Relaxed structures: Fm-3m ScSb(100) on Pa-3 CuS2(100)

2 cells of ScSb(100) on 1 of CuS2(100), with [010] along [010]; the film is strained by −1.9% and −1.9% in the plane and +0.9% along its normal. The learned potential PET-MAD placed the film on the substrate, for up to three pairs of terminations. DFT then relaxed up to 6 Å on each side of the interface, with the rest of the substrate held and the rest of the film rigid, and the same atoms of each slab alone.

The interface (8 Cu, 16 S, 8 Sb and 8 Sc atoms), relaxed in r2SCAN+rVV10:
40
Lattice="5.7607 0 0 0 5.7607 0 0 0 34.56" pbc="T T F"
S 5.145 0.732 6.638
S 3.494 3.613 6.64
Cu 2.983 0.067 7.434
Cu 5.649 2.946 7.433
S 2.281 2.369 7.706
S 0.596 5.249 7.707
S 5.156 2.273 9.613
S 3.484 5.155 9.614
Cu 2.853 2.876 10.115
Cu 0.025 5.757 10.115
S 2.293 0.591 10.739
S 0.588 3.47 10.737
S 5.185 0.591 12.409
S 3.46 3.472 12.408
Cu 2.89 0.013 13.028
Cu 5.754 2.893 13.028
S 2.284 2.306 13.564
S 0.6 5.186 13.564
S 5.128 2.309 15.338
S 3.514 5.191 15.338
Cu 0.017 0.03 15.832
Cu 2.866 2.91 15.833
S 2.283 0.664 16.429
S 0.599 3.544 16.427
Sb 5.705 0.576 18.855
Sb 2.943 3.457 18.854
Sc 2.849 0.565 18.977
Sc 0.038 3.444 18.976
Sc 0.01 0.546 21.818
Sc 2.878 3.427 21.818
Sb 2.884 0.549 21.928
Sb 0.004 3.429 21.928
Sb 0.004 0.548 24.776
Sb 2.884 3.429 24.776
Sc 2.885 0.547 24.874
Sc 0.004 3.427 24.874
Sc 0.003 0.553 27.618
Sc 2.883 3.433 27.618
Sb 2.885 0.551 27.955
Sb 0.004 3.431 27.955

The strained slab of Fm-3m ScSb(100) alone (8 Sb and 8 Sc atoms), relaxed in r2SCAN+rVV10:
16
Lattice="5.7607 0 0 0 5.7607 0 0 0 22.4" pbc="T T F"
Sb 0.005 0.553 6.635
Sb 2.885 3.434 6.635
Sc 2.885 0.553 6.928
Sc 0.005 3.434 6.928
Sc 0.004 0.55 9.655
Sc 2.885 3.43 9.655
Sb 2.885 0.55 9.789
Sb 0.004 3.43 9.789
Sb 0.004 0.545 12.63
Sb 2.884 3.425 12.63
Sc 2.885 0.543 12.729
Sc 0.005 3.424 12.729
Sc 0.003 0.549 15.472
Sc 2.883 3.429 15.472
Sb 2.885 0.547 15.809
Sb 0.005 3.428 15.809
